Relaxed structures from a DFT study of interstitial La at the Lomer edge dislocation in Si (Fd-3m)

They can include metastable forms and reference structures, such as a clean host or a free molecule. Learned potentials proposed many of the starting structures, and made any amorphous part.

The defect in the dipole's cell (LaSi560, charge +1), relaxed in r2SCAN:
561
Lattice="19.118 -19.3038 -1.9265 19.1181 19.3038 1.9234 0 0 15.3992" pbc="T T T"
Si 19.208 -17.247 0
Si 21.222 -15.865 -0.001
Si 17.4 -15.838 0.001
Si 15.893 -11.684 0.001
Si 19.632 -11.736 -0.002
Si 23.47 -11.732 -0.002
Si 12.129 -11.554 0.002
Si 25.451 -10.369 -0.002
Si 10.198 -10.29 0.001
Si 14.053 -10.293 0
Si 17.783 -10.322 -0.001
Si 21.555 -10.342 -0.003
Si 8.279 -6.472 0
Si 12.117 -6.473 -0.001
Si 15.825 -6.311 -0.001
Si 19.526 -6.196 -0.001
Si 23.397 -6.159 -0.006
Si 31.332 -6.097 0.024
Si 27.342 -6.049 -0.005
Si 10.198 -5.237 -0.001
Si 6.497 -5.022 0
Si 13.898 -5.024 -0.001
Si 17.574 -4.815 -0.002
Si 21.386 -4.803 -0.002
Si 33.371 -4.757 0.008
Si 25.284 -4.72 -0.011
Si 9.004 -1.245 -0.001
Si 11.384 -1.247 0
Si 5.42 -0.764 0.001
Si 14.964 -0.765 0
Si 1.556 -0.709 0.003
Si 18.825 -0.704 0.002
Si 22.683 -0.655 0.005
Si 35.929 -0.668 0.004
Si 26.545 -0.459 0.04
Si 31.998 -0.548 0.013
Si 29.364 -4.683 0.084
Si 18.858 -18.593 1.924
Si 17.586 -14.481 1.923
Si 21.399 -14.494 1.923
Si 19.537 -13.103 1.923
Si 23.398 -13.134 1.922
Si 15.822 -13.001 1.923
Si 10.198 -9.009 1.925
Si 14.052 -9.009 1.924
Si 17.782 -8.986 1.924
Si 21.553 -8.951 1.922
Si 25.447 -8.935 1.924
Si 29.317 -8.933 1.924
Si 8.267 -7.744 1.925
Si 12.129 -7.746 1.924
Si 15.895 -7.623 1.924
Si 19.625 -7.563 1.923
Si 23.47 -7.563 1.921
Si 27.374 -7.488 1.927
Si 10.195 -3.993 1.924
Si 6.587 -3.722 1.925
Si 13.804 -3.724 1.924
Si 17.383 -3.459 1.923
Si 21.205 -3.434 1.923
Si 25.15 -3.336 1.921
Si 33.482 -3.349 1.926
Si 29.317 -3.105 1.92
Si 8.507 -2.477 1.924
Si 11.883 -2.479 1.925
Si 4.993 -2.097 1.925
Si 15.397 -2.097 1.923
Si 19.188 -2.05 1.924
Si 23.041 -2.013 1.923
Si 35.584 -2.023 1.925
Si 27.03 -1.878 1.911
Si 31.583 -1.907 1.927
Si 7.941 1.895 1.925
Si 12.442 1.893 1.925
Si 3.945 2.023 1.925
Si 16.438 2.023 1.926
Si 20.291 2.061 1.926
Si 24.054 2.143 1.95
Si 34.533 2.104 1.928
Si 27.613 2.489 1.926
Si 30.994 2.46 1.917
Si 10.191 3.109 1.925
Si 6.047 3.344 1.925
Si 14.335 3.341 1.926
Si 18.279 3.437 1.925
Si 22.079 3.495 1.937
Si 25.687 3.73 1.926
Si 32.918 3.709 1.92
Si 29.314 3.988 1.922
Si 8.259 7.481 1.925
Si 12.133 7.476 1.927
Si 16.047 7.556 1.931
Si 19.871 7.579 1.928
Si 23.612 7.635 1.928
Si 27.385 7.75 1.926
Si 10.198 8.92 1.926
Si 14.072 8.909 1.936
Si 17.952 8.961 1.928
Si 21.722 8.991 1.927
Si 25.461 9.013 1.925
Si 23.691 12.993 1.924
Si 16.138 13.122 1.93
Si 19.993 13.106 1.926
Si 18.133 14.493 1.927
Si 21.941 14.489 1.924
Si 19.208 -17.247 3.846
Si 21.222 -15.865 3.847
Si 17.4 -15.838 3.845
Si 15.892 -11.684 3.846
Si 19.632 -11.736 3.847
Si 23.469 -11.733 3.847
Si 12.129 -11.555 3.846
Si 25.448 -10.371 3.848
Si 10.198 -10.29 3.848
Si 14.052 -10.293 3.848
Si 17.782 -10.323 3.848
Si 21.555 -10.341 3.847
Si 8.277 -6.471 3.85
Si 12.117 -6.472 3.849
Si 15.826 -6.311 3.849
Si 19.527 -6.195 3.848
Si 23.394 -6.163 3.847
Si 27.348 -6.031 3.848
Si 31.286 -6.044 3.848
Si 10.197 -5.237 3.849
Si 6.495 -5.022 3.849
Si 13.899 -5.024 3.849
Si 17.576 -4.815 3.848
Si 21.389 -4.805 3.848
Si 25.284 -4.734 3.847
Si 33.348 -4.75 3.848
Si 29.315 -4.569 3.848
Si 9.005 -1.245 3.849
Si 11.385 -1.247 3.849
Si 5.417 -0.765 3.85
Si 14.97 -0.766 3.848
Si 1.549 -0.709 3.85
Si 18.838 -0.707 3.848
Si 22.707 -0.661 3.848
Si 35.914 -0.667 3.847
Si 26.646 -0.535 3.847
Si 31.967 -0.547 3.848
Si 7.548 0.545 3.849
Si 12.838 0.544 3.849
Si 3.61 0.669 3.85
Si 16.775 0.669 3.848
Si 20.646 0.715 3.847
Si 24.504 0.784 3.848
Si 34.105 0.764 3.847
Si 28.11 1.247 3.847
Si 30.494 1.233 3.847
Si 10.192 4.569 3.85
Si 6.171 4.741 3.849
Si 14.214 4.737 3.85
Si 18.108 4.804 3.85
Si 21.9 4.851 3.849
Si 25.605 5.034 3.847
Si 33.011 5.013 3.847
Si 29.318 5.235 3.847
Si 8.233 6.034 3.849
Si 19.955 6.216 3.85
Si 23.675 6.319 3.848
Si 27.396 6.471 3.848
Si 31.236 6.471 3.847
Si 21.729 10.326 3.849
Si 25.463 10.297 3.848
Si 23.619 11.683 3.849
Si 22.127 15.844 3.849
Si 20.319 17.251 3.849
Si 12.153 6.029 3.85
Si 16.112 6.154 3.851
Si 14.081 10.342 3.861
Si 17.963 10.348 3.852
Si 16.048 11.726 3.855
Si 19.886 11.743 3.851
Si 12.16 11.782 3.87
Si 18.305 15.865 3.85
Si 24.056 2.142 5.748
Si 18.865 -18.592 5.769
Si 17.585 -14.481 5.769
Si 21.398 -14.495 5.772
Si 19.537 -13.103 5.772
Si 23.398 -13.134 5.773
Si 15.826 -12.995 5.773
Si 10.197 -9.011 5.773
Si 14.051 -9.01 5.773
Si 17.781 -8.987 5.772
Si 21.552 -8.951 5.773
Si 25.446 -8.936 5.771
Si 29.317 -8.933 5.772
Si 8.267 -7.746 5.774
Si 12.128 -7.747 5.773
Si 15.894 -7.623 5.773
Si 19.625 -7.563 5.772
Si 23.47 -7.563 5.774
Si 27.374 -7.489 5.768
Si 10.195 -3.992 5.774
Si 6.587 -3.722 5.774
Si 13.804 -3.723 5.774
Si 17.383 -3.459 5.772
Si 21.205 -3.434 5.772
Si 25.15 -3.335 5.773
Si 33.481 -3.349 5.769
Si 29.317 -3.105 5.775
Si 8.507 -2.477 5.773
Si 11.883 -2.479 5.774
Si 4.992 -2.097 5.774
Si 15.397 -2.097 5.773
Si 19.189 -2.049 5.773
Si 23.041 -2.013 5.772
Si 35.583 -2.023 5.769
Si 27.031 -1.878 5.784
Si 31.583 -1.907 5.769
Si 7.941 1.895 5.774
Si 12.442 1.893 5.773
Si 3.944 2.023 5.773
Si 16.439 2.022 5.772
Si 20.293 2.059 5.77
Si 34.533 2.104 5.765
Si 27.613 2.489 5.768
Si 30.995 2.461 5.777
Si 10.191 3.108 5.774
Si 6.047 3.344 5.774
Si 14.335 3.34 5.773
Si 18.281 3.435 5.772
Si 22.081 3.494 5.761
Si 25.687 3.731 5.769
Si 32.918 3.71 5.774
Si 29.314 3.989 5.773
Si 8.257 7.481 5.774
Si 12.132 7.476 5.774
Si 16.048 7.553 5.774
Si 19.871 7.579 5.771
Si 23.612 7.635 5.768
Si 27.385 7.75 5.77
Si 10.195 8.921 5.774
Si 14.073 8.905 5.774
Si 17.952 8.96 5.773
Si 21.722 8.991 5.771
Si 25.461 9.013 5.771
Si 23.687 12.995 5.773
Si 16.122 13.131 5.775
Si 19.985 13.109 5.774
Si 18.121 14.495 5.774
Si 21.935 14.488 5.773
Si 29.362 -4.682 7.613
Si 19.205 -17.249 7.695
Si 21.22 -15.864 7.697
Si 17.401 -15.833 7.695
Si 15.893 -11.683 7.698
Si 19.631 -11.737 7.698
Si 23.47 -11.732 7.697
Si 12.128 -11.554 7.697
Si 25.451 -10.37 7.697
Si 10.196 -10.29 7.699
Si 14.052 -10.293 7.698
Si 17.783 -10.321 7.698
Si 21.554 -10.342 7.698
Si 8.278 -6.472 7.699
Si 12.117 -6.473 7.698
Si 15.825 -6.311 7.698
Si 19.526 -6.196 7.697
Si 23.397 -6.159 7.7
Si 27.341 -6.05 7.7
Si 31.331 -6.096 7.673
Si 10.197 -5.238 7.699
Si 6.497 -5.023 7.698
Si 13.898 -5.024 7.698
Si 17.574 -4.815 7.698
Si 21.386 -4.803 7.698
Si 33.371 -4.757 7.687
Si 25.284 -4.72 7.705
Si 9.004 -1.245 7.698
Si 11.384 -1.247 7.699
Si 5.42 -0.764 7.698
Si 14.965 -0.765 7.697
Si 1.556 -0.709 7.697
Si 18.826 -0.705 7.695
Si 22.683 -0.656 7.692
Si 35.928 -0.667 7.69
Si 26.548 -0.46 7.655
Si 31.998 -0.547 7.682
Si 7.55 0.545 7.698
Si 12.835 0.545 7.698
Si 3.614 0.67 7.698
Si 16.768 0.671 7.696
Si 20.631 0.719 7.696
Si 24.45 0.823 7.66
Si 34.12 0.767 7.685
Si 28.098 1.244 7.689
Si 30.486 1.207 7.695
Si 10.191 4.569 7.698
Si 6.17 4.741 7.699
Si 14.213 4.736 7.698
Si 18.107 4.805 7.695
Si 21.899 4.851 7.681
Si 25.595 5.044 7.685
Si 33.014 5.022 7.692
Si 29.314 5.245 7.691
Si 8.232 6.034 7.699
Si 12.153 6.029 7.698
Si 16.111 6.155 7.696
Si 19.955 6.215 7.691
Si 23.667 6.326 7.692
Si 27.39 6.477 7.695
Si 31.236 6.477 7.695
Si 14.081 10.341 7.688
Si 17.964 10.346 7.697
Si 21.73 10.323 7.696
Si 25.463 10.295 7.696
Si 16.049 11.725 7.694
Si 19.887 11.741 7.697
Si 23.619 11.682 7.697
Si 12.16 11.783 7.679
Si 22.127 15.844 7.698
Si 18.305 15.866 7.698
Si 20.319 17.251 7.697
Si 18.868 -18.588 9.623
Si 17.582 -14.482 9.623
Si 21.397 -14.495 9.622
Si 19.535 -13.103 9.623
Si 23.398 -13.134 9.622
Si 15.824 -12.995 9.623
Si 10.198 -9.011 9.624
Si 14.052 -9.009 9.623
Si 17.783 -8.985 9.623
Si 21.554 -8.951 9.623
Si 25.451 -8.936 9.623
Si 29.326 -8.938 9.622
Si 8.267 -7.746 9.624
Si 12.129 -7.747 9.623
Si 15.895 -7.623 9.623
Si 19.626 -7.562 9.622
Si 23.474 -7.563 9.624
Si 27.384 -7.493 9.625
Si 10.195 -3.994 9.624
Si 6.592 -3.724 9.623
Si 13.798 -3.725 9.623
Si 17.366 -3.46 9.622
Si 21.164 -3.435 9.621
Si 29.58 -3.384 9.552
Si 33.594 -3.376 9.622
Si 25.064 -3.314 9.628
Si 8.509 -2.478 9.623
Si 11.88 -2.478 9.624
Si 5.002 -2.096 9.624
Si 15.386 -2.096 9.623
Si 19.163 -2.045 9.622
Si 22.983 -2.01 9.619
Si 31.727 -1.955 9.58
Si 35.643 -2.027 9.615
Si 26.775 -1.712 9.606
Si 7.94 1.895 9.623
Si 12.44 1.894 9.623
Si 3.943 2.022 9.623
Si 16.434 2.024 9.621
Si 20.282 2.065 9.618
Si 34.53 2.111 9.603
Si 24.025 2.168 9.578
Si 27.589 2.52 9.578
Si 30.992 2.478 9.591
Si 10.19 3.109 9.623
Si 6.046 3.344 9.623
Si 14.333 3.341 9.623
Si 18.273 3.441 9.622
Si 22.059 3.513 9.608
Si 32.92 3.724 9.619
Si 25.66 3.754 9.613
Si 29.306 4.004 9.62
Si 8.258 7.481 9.623
Si 12.134 7.475 9.622
Si 16.048 7.554 9.618
Si 19.875 7.572 9.62
Si 23.611 7.632 9.619
Si 27.382 7.75 9.621
Si 10.198 8.92 9.622
Si 14.073 8.908 9.613
Si 17.956 8.956 9.62
Si 21.723 8.99 9.621
Si 25.459 9.013 9.621
Si 23.69 12.993 9.621
Si 16.138 13.122 9.619
Si 19.993 13.105 9.621
Si 18.133 14.493 9.62
Si 21.941 14.488 9.622
Si 21.221 -15.864 11.548
Si 15.893 -11.682 11.549
Si 19.631 -11.737 11.548
Si 23.47 -11.733 11.547
Si 12.128 -11.554 11.55
Si 25.451 -10.371 11.547
Si 10.196 -10.29 11.549
Si 14.052 -10.292 11.548
Si 17.783 -10.321 11.548
Si 21.555 -10.342 11.547
Si 8.281 -6.473 11.549
Si 12.118 -6.473 11.548
Si 15.826 -6.312 11.548
Si 19.528 -6.196 11.547
Si 23.406 -6.157 11.547
Si 31.399 -6.142 11.547
Si 27.37 -6.045 11.548
Si 10.199 -5.238 11.549
Si 6.501 -5.023 11.549
Si 13.899 -5.024 11.548
Si 17.574 -4.814 11.548
Si 21.387 -4.8 11.548
Si 29.468 -4.766 11.549
Si 33.409 -4.767 11.547
Si 25.294 -4.714 11.548
Si 9.003 -1.246 11.548
Si 11.382 -1.247 11.549
Si 5.42 -0.764 11.549
Si 14.958 -0.765 11.548
Si 1.557 -0.711 11.549
Si 18.809 -0.705 11.548
Si 22.637 -0.665 11.548
Si 35.938 -0.681 11.547
Si 32.053 -0.55 11.547
Si 26.332 -0.355 11.548
Si 7.549 0.546 11.549
Si 12.831 0.546 11.549
Si 3.613 0.671 11.549
Si 16.759 0.674 11.548
Si 20.607 0.727 11.548
Si 34.162 0.799 11.546
Si 24.316 0.908 11.547
Si 30.52 1.298 11.548
Si 28 1.356 11.547
Si 10.192 4.57 11.549
Si 6.17 4.741 11.549
Si 14.214 4.737 11.548
Si 18.105 4.808 11.548
Si 21.903 4.846 11.548
Si 25.594 5.042 11.547
Si 33.011 5.022 11.547
Si 29.311 5.245 11.547
Si 8.233 6.035 11.549
Si 12.154 6.03 11.548
Si 16.108 6.161 11.548
Si 19.957 6.213 11.548
Si 23.667 6.327 11.547
Si 27.387 6.477 11.547
Si 31.233 6.477 11.547
Si 14.092 10.329 11.537
Si 17.971 10.341 11.546
Si 21.732 10.321 11.547
Si 25.463 10.294 11.547
Si 16.057 11.719 11.543
Si 19.891 11.74 11.546
Si 23.621 11.682 11.547
Si 12.178 11.766 11.53
Si 22.144 15.841 11.548
Si 18.349 15.857 11.547
Si 20.342 17.251 11.546
Si 19.205 -17.249 11.551
Si 17.401 -15.834 11.55
La 29.112 -1.461 11.556
Si 18.866 -18.592 13.477
Si 17.584 -14.481 13.477
Si 21.398 -14.494 13.473
Si 19.537 -13.103 13.473
Si 23.399 -13.134 13.473
Si 15.826 -12.995 13.474
Si 10.198 -9.011 13.474
Si 14.052 -9.01 13.474
Si 17.782 -8.986 13.474
Si 21.554 -8.95 13.471
Si 25.451 -8.936 13.472
Si 29.326 -8.938 13.473
Si 8.268 -7.746 13.474
Si 12.129 -7.747 13.474
Si 15.895 -7.623 13.473
Si 19.626 -7.562 13.473
Si 23.474 -7.563 13.47
Si 27.384 -7.493 13.471
Si 10.195 -3.994 13.473
Si 6.593 -3.723 13.474
Si 13.798 -3.725 13.474
Si 17.365 -3.46 13.473
Si 21.161 -3.434 13.473
Si 29.591 -3.387 13.546
Si 33.598 -3.378 13.473
Si 25.059 -3.312 13.466
Si 8.509 -2.478 13.474
Si 11.88 -2.478 13.474
Si 5.002 -2.096 13.475
Si 15.385 -2.096 13.473
Si 19.161 -2.045 13.474
Si 22.98 -2.011 13.476
Si 31.732 -1.959 13.515
Si 35.645 -2.028 13.479
Si 26.767 -1.709 13.488
Si 7.94 1.895 13.474
Si 12.44 1.894 13.474
Si 3.943 2.022 13.475
Si 16.433 2.024 13.475
Si 20.282 2.065 13.478
Si 34.529 2.111 13.49
Si 24.026 2.167 13.518
Si 27.589 2.521 13.515
Si 30.992 2.479 13.504
Si 10.19 3.11 13.474
Si 6.046 3.344 13.474
Si 14.333 3.342 13.475
Si 18.272 3.443 13.476
Si 22.059 3.513 13.488
Si 32.92 3.724 13.475
Si 25.66 3.755 13.481
Si 29.306 4.004 13.475
Si 8.26 7.481 13.474
Si 12.135 7.474 13.474
Si 16.046 7.558 13.475
Si 19.875 7.573 13.475
Si 23.61 7.633 13.475
Si 27.382 7.75 13.474
Si 10.201 8.918 13.474
Si 14.07 8.914 13.474
Si 17.955 8.958 13.474
Si 21.722 8.99 13.474
Si 25.458 9.013 13.473
Si 23.696 12.991 13.473
Si 16.164 13.11 13.473
Si 20.005 13.101 13.473
Si 18.15 14.491 13.473
Si 21.949 14.488 13.473
Si 7.55 0.546 15.399
Si 12.835 0.545 15.399
Si 3.614 0.67 15.401
Si 16.767 0.672 15.4
Si 20.63 0.72 15.4
Si 24.449 0.824 15.437
Si 34.12 0.767 15.409
Si 28.097 1.243 15.404
Si 30.486 1.206 15.398
Si 10.192 4.57 15.4
Si 6.171 4.741 15.399
Si 14.213 4.738 15.4
Si 18.104 4.809 15.402
Si 21.898 4.852 15.414
Si 25.594 5.044 15.41
Si 33.014 5.023 15.403
Si 29.314 5.246 15.404
Si 8.233 6.035 15.399
Si 12.154 6.031 15.4
Si 16.107 6.162 15.402
Si 19.953 6.217 15.405
Si 23.666 6.327 15.404
Si 27.39 6.478 15.4
Si 31.235 6.477 15.399
Si 14.092 10.33 15.411
Si 17.969 10.343 15.401
Si 21.732 10.322 15.4
Si 25.464 10.295 15.399
Si 16.056 11.721 15.404
Si 19.891 11.741 15.4
Si 23.621 11.682 15.398
Si 12.178 11.767 15.418
Si 22.144 15.842 15.398
Si 18.351 15.857 15.4
Si 20.343 17.251 15.4
